Relaxed crystal structures

Sr2V3O9 (Cc), relaxed in r2SCAN+U:
{"group": "Cc", "cell": {"a": 7.555, "b": 16.254, "c": 6.96, "beta": 119.86}, "sites": [["Sr", "4a", 0, 0.0483, 0], ["Sr", "4a", 0.0033, 0.3745, 0.5007], ["V", "4a", 0.0016, 0.4211, 0.0008], ["V", "4a", 0.0024, 0.1602, 0.5028], ["V", "4a", 0.22, 0.2448, 0.2195], ["O", "4a", 0.0023, 0.2126, 0.0093], ["O", "4a", 0.1161, 0.0988, 0.7289], ["O", "4a", 0.1435, 0.3601, 0.2379], ["O", "4a", 0.1646, 0.4821, 0.9722], ["O", "4a", 0.1702, 0.2236, 0.4726], ["O", "4a", 0.3343, 0.2746, 0.0279], ["O", "4a", 0.3381, 0.0193, 0.5319], ["O", "4a", 0.3618, 0.1388, 0.2616], ["O", "4a", 0.3885, 0.4025, 0.7794]]}

Mn2V3O8 (C2/m), relaxed in r2SCAN+U:
{"group": "C2/m", "cell": {"a": 10.594, "b": 5.975, "c": 4.832, "beta": 111.08}, "sites": [["Mn", "4i", 0.2763, 0, 0.8408], ["V", "2a", 0, 0, 0], ["V", "4h", 0, 0.2732, 0.5], ["O", "4i", 0.1025, 0, 0.3977], ["O", "4i", 0.3945, 0, 0.5764], ["O", "8j", 0.1128, 0.2244, 0.8907]]}

Zn2V4O9 (P-1), relaxed in r2SCAN+U:
{"group": "P-1", "cell": {"a": 5.008, "b": 5.031, "c": 13.811, "alpha": 89, "beta": 89.41, "gamma": 60.24}, "sites": [["Zn", "2i", 0.0138, 0.0059, 0.3571], ["Zn", "2i", 0.0156, 0.9916, 0.143], ["V", "2i", 0.3276, 0.3235, 0.685], ["V", "2i", 0.3319, 0.32, 0.9821], ["V", "2i", 0.3489, 0.3334, 0.1879], ["V", "2i", 0.3452, 0.3211, 0.4819], ["O", "2i", 0.0068, 0.6679, 0.2477], ["O", "2i", 0.0305, 0.6179, 0.5801], ["O", "2i", 0.0349, 0.3455, 0.0813], ["O", "2i", 0.3124, 0.01, 0.2498], ["O", "2i", 0.345, 0.0109, 0.5841], ["O", "2i", 0.3481, 0.6199, 0.0789], ["O", "2i", 0.3477, 0.6627, 0.7526], ["O", "2i", 0.3682, 0.9845, 0.9153], ["O", "2i", 0.3829, 0.6559, 0.4194]]}

Ca2VO3 (Immm), relaxed in r2SCAN+U:
{"group": "Immm", "cell": {"a": 3.27, "b": 9.769, "c": 4.639}, "sites": [["V", "2a", 0, 0, 0], ["Ca", "4g", 0, 0.3341, 0], ["O", "2c", 0.5, 0.5, 0], ["O", "4h", 0, 0.3458, 0.5]]}

Mn2V3O8 (Pca21), relaxed in r2SCAN+U:
{"group": "Pca2_1", "cell": {"a": 10.186, "b": 5.878, "c": 9.637}, "sites": [["Mn", "4a", 0.084, 0.2428, 0], ["Mn", "4a", 0.0837, 0.2556, 0.4018], ["V", "4a", 0.0889, 0.756, 0.2189], ["V", "4a", 0.1637, 0.9782, 0.7179], ["V", "4a", 0.1738, 0.4924, 0.7175], ["O", "4a", 0.0077, 0.0261, 0.8358], ["O", "4a", 0.0112, 0.469, 0.8307], ["O", "4a", 0.0838, 0.2416, 0.6128], ["O", "4a", 0.0893, 0.7558, 0.6189], ["O", "4a", 0.1643, 0.9752, 0.1182], ["O", "4a", 0.1768, 0.4957, 0.1195], ["O", "4a", 0.2307, 0.2336, 0.834], ["O", "4a", 0.2499, 0.7405, 0.8255]]}
